Relaxed structures: P6222 TaGe2(10-10) on P6222 NbGe2(10-10)

1 cell of TaGe2(10-10) on 1 of NbGe2(10-10), with [1-210] along [1-210]; the film is strained by +0.5% and +0.2% in the plane and +0.0% along its normal. The learned potential PET-MAD placed the film on the substrate, for up to three pairs of terminations. DFT then relaxed up to 6 Å on each side of the interface, with the rest of the substrate held and the rest of the film rigid, and the same atoms of each slab alone.

The interface (36 Ge, 9 Nb and 9 Ta atoms), relaxed in r2SCAN+rVV10:
54
Lattice="4.9569 0 0 0 6.7684 0 0 0 38.4" pbc="T T F"
Nb 4.952 2.248 6.94
Ge 3.913 4.645 7.16
Ge 1.062 6.633 7.16
Ge 2.477 2.259 7.858
Nb 3.733 0.025 8.764
Nb 1.227 4.49 8.769
Ge 0.003 2.255 9.582
Ge 1.249 0.015 10.106
Ge 3.709 4.495 10.107
Nb 2.476 2.256 10.911
Ge 1.213 4.533 11.575
Ge 3.749 6.748 11.576
Ge 0 2.256 12.291
Nb 1.239 0 13.036
Nb 3.718 4.512 13.036
Ge 2.478 2.256 13.766
Ge 3.692 0.004 14.46
Ge 1.264 4.507 14.46
Nb 0 2.255 15.175
Ge 3.69 4.518 15.865
Ge 1.266 6.76 15.865
Ge 2.478 2.255 16.56
Nb 3.714 0.006 17.321
Nb 1.241 4.504 17.322
Ge 4.956 2.255 18.052
Ge 1.212 0.007 18.738
Ge 3.742 4.503 18.738
Ta 2.477 2.254 19.461
Ge 1.209 4.515 20.149
Ge 3.745 6.762 20.148
Ge 4.955 2.254 20.841
Ta 1.24 0.001 21.589
Ta 3.713 4.507 21.588
Ge 2.477 2.254 22.328
Ge 1.263 4.511 23.029
Ge 3.69 6.764 23.029
Ta 4.955 2.254 23.733
Ge 1.264 0.002 24.431
Ge 3.688 4.504 24.433
Ge 2.477 2.252 25.119
Ta 3.718 -0.001 25.859
Ta 1.236 4.509 25.86
Ge 4.955 2.254 26.647
Ge 3.742 4.52 27.311
Ge 1.217 6.757 27.307
Ta 2.475 2.255 27.949
Ge 3.758 0.029 28.723
Ge 1.203 4.482 28.718
Ge 0.004 2.256 29.614
Ta 1.308 0.024 30.069
Ta 3.647 4.486 30.075
Ge 2.481 2.252 30.875
Ge 3.971 0.05 31.517
Ge 1.003 4.465 31.511

The strained slab of P6222 TaGe2(10-10) alone (18 Ge and 9 Ta atoms), relaxed in r2SCAN+rVV10:
27
Lattice="4.9569 0 0 0 6.7684 0 0 0 25.6" pbc="T T F"
Ta 2.474 2.249 6.952
Ge 1.475 4.643 7.056
Ge 3.477 6.625 7.056
Ge 4.953 2.249 7.861
Ta 1.234 0.022 8.696
Ta 3.717 4.478 8.697
Ge 2.476 2.25 9.55
Ge 3.689 0.011 10.046
Ge 1.262 4.489 10.046
Ta 4.954 2.25 10.85
Ge 3.69 4.53 11.51
Ge 1.261 6.738 11.508
Ge 2.476 2.249 12.231
Ta 1.234 4.505 12.972
Ta 3.716 6.764 12.971
Ge 4.954 2.25 13.759
Ge 3.74 4.517 14.424
Ge 1.216 6.754 14.419
Ta 2.474 2.252 15.061
Ge 3.757 0.025 15.835
Ge 1.202 4.479 15.831
Ge 0.003 2.253 16.727
Ta 1.307 0.021 17.181
Ta 3.646 4.482 17.187
Ge 2.48 2.248 17.988
Ge 3.97 0.047 18.63
Ge 1.002 4.462 18.623

The interface (36 Ge, 9 Nb and 9 Ta atoms), relaxed in r2SCAN+rVV10:
54
Lattice="4.9569 0 0 0 6.7684 0 0 0 38.4" pbc="T T F"
Ge 1.027 0.1 6.976
Ge 3.935 4.42 6.974
Ge 2.486 2.259 7.616
Nb 3.677 0.01 8.384
Nb 1.284 4.504 8.383
Ge 0.004 2.255 8.859
Ge 1.223 0.018 9.756
Ge 3.737 4.491 9.757
Nb 2.477 2.256 10.541
Ge 1.209 4.512 11.173
Ge 3.753 6.767 11.175
Ge 4.956 2.255 11.847
Nb 1.239 0 12.633
Nb 3.718 4.512 12.633
Ge 2.478 2.256 13.378
Ge 3.693 0.005 14.063
Ge 1.264 4.506 14.063
Nb 0 2.255 14.77
Ge 3.69 4.518 15.466
Ge 1.267 6.761 15.466
Ge 2.478 2.255 16.174
Nb 1.239 4.514 16.927
Nb 3.718 6.765 16.927
Ge 0 2.255 17.653
Ge 1.216 0.006 18.354
Ge 3.741 4.504 18.353
Nb 2.478 2.255 19.077
Ge 1.212 4.516 19.755
Ge 3.745 6.762 19.755
Ge 0 2.255 20.443
Ta 1.234 -0.001 21.211
Ta 3.722 4.51 21.211
Ge 2.478 2.254 21.937
Ge 3.693 0.002 22.637
Ge 1.263 4.507 22.637
Ta 0 2.254 23.345
Ge 3.689 4.51 24.043
Ge 1.267 6.767 24.043
Ge 2.479 2.254 24.736
Ta 3.72 0 25.473
Ta 1.238 4.509 25.475
Ge 0 2.255 26.216
Ge 3.742 4.534 26.921
Ge 1.216 6.742 26.919
Ta 2.478 2.254 27.603
Ge 3.719 0.012 28.38
Ge 1.242 4.495 28.38
Ge 0.003 2.255 28.878
Ta 1.224 0.016 29.72
Ta 3.735 4.498 29.729
Ge 2.486 2.253 30.625
Ge 1.059 4.652 31.348
Ge 3.932 6.608 31.363
Ta 0.005 2.251 31.487

The strained slab of P6222 TaGe2(10-10) alone (18 Ge and 9 Ta atoms), relaxed in r2SCAN+rVV10:
27
Lattice="4.9569 0 0 0 6.7684 0 0 0 25.6" pbc="T T F"
Ge 3.428 0.006 6.923
Ge 1.533 4.494 6.92
Ge 0.003 2.251 7.556
Ta 1.129 0.008 8.39
Ta 3.83 4.491 8.391
Ge 2.48 2.25 8.97
Ge 3.666 0.034 9.723
Ge 1.293 4.464 9.722
Ta 0.001 2.249 10.533
Ge 3.695 4.517 11.16
Ge 1.263 6.748 11.159
Ge 2.479 2.249 11.855
Ta 1.238 4.503 12.622
Ta 3.72 6.763 12.62
Ge 0.001 2.25 13.363
Ge 3.742 4.529 14.068
Ge 1.216 6.737 14.067
Ta 2.478 2.248 14.75
Ge 3.719 0.007 15.528
Ge 1.242 4.49 15.527
Ge 0.004 2.25 16.025
Ta 1.224 0.011 16.867
Ta 3.735 4.492 16.876
Ge 2.486 2.247 17.773
Ge 1.059 4.647 18.495
Ge 3.932 6.603 18.51
Ta 0.005 2.246 18.634

The interface (36 Ge, 9 Nb and 9 Ta atoms), relaxed in r2SCAN+rVV10:
54
Lattice="4.9569 0 0 0 6.7684 0 0 0 38.4" pbc="T T F"
Ge 1.027 0.1 6.704
Ge 3.935 4.42 6.702
Ge 2.486 2.259 7.343
Nb 3.677 0.01 8.111
Nb 1.284 4.504 8.11
Ge 0.004 2.255 8.586
Ge 1.223 0.018 9.484
Ge 3.737 4.491 9.484
Nb 2.477 2.256 10.269
Ge 1.209 4.512 10.9
Ge 3.753 6.767 10.902
Ge 4.956 2.255 11.574
Nb 1.239 0 12.36
Nb 3.718 4.512 12.36
Ge 2.478 2.256 13.105
Ge 1.267 4.519 13.807
Ge 3.693 6.763 13.81
Nb 0.002 2.245 14.485
Ge 1.272 0.01 15.248
Ge 3.697 4.514 15.213
Ge 2.488 2.251 15.849
Nb 1.233 4.471 16.604
Nb 3.706 0.025 16.669
Ge 0.008 2.293 17.476
Ge 3.596 4.518 18.061
Ge 1.403 6.562 18.129
Nb 2.495 2.184 18.627
Ta 4.921 1.037 19.882
Ge 1.034 3.448 20.327
Ge 3.808 5.458 20.387
Ge 2.446 0.902 21.002
Ta 3.707 3.182 21.814
Ta 1.207 5.514 21.882
Ge 4.916 0.964 22.635
Ge 1.179 3.198 23.218
Ge 3.702 5.469 23.254
Ta 2.446 0.968 23.997
Ge 3.713 3.223 24.656
Ge 1.176 5.462 24.663
Ge 4.921 0.961 25.368
Ta 1.204 3.214 26.108
Ta 3.679 5.473 26.109
Ge 2.442 0.96 26.896
Ge 3.66 3.225 27.556
Ge 1.228 5.462 27.561
Ta 4.919 0.958 28.198
Ge 1.245 3.185 28.972
Ge 3.646 5.499 28.968
Ge 2.448 0.957 29.863
Ta 3.752 3.189 30.318
Ta 1.134 5.496 30.324
Ge 4.925 0.962 31.125
Ge 1.458 3.163 31.766
Ge 3.446 5.517 31.76
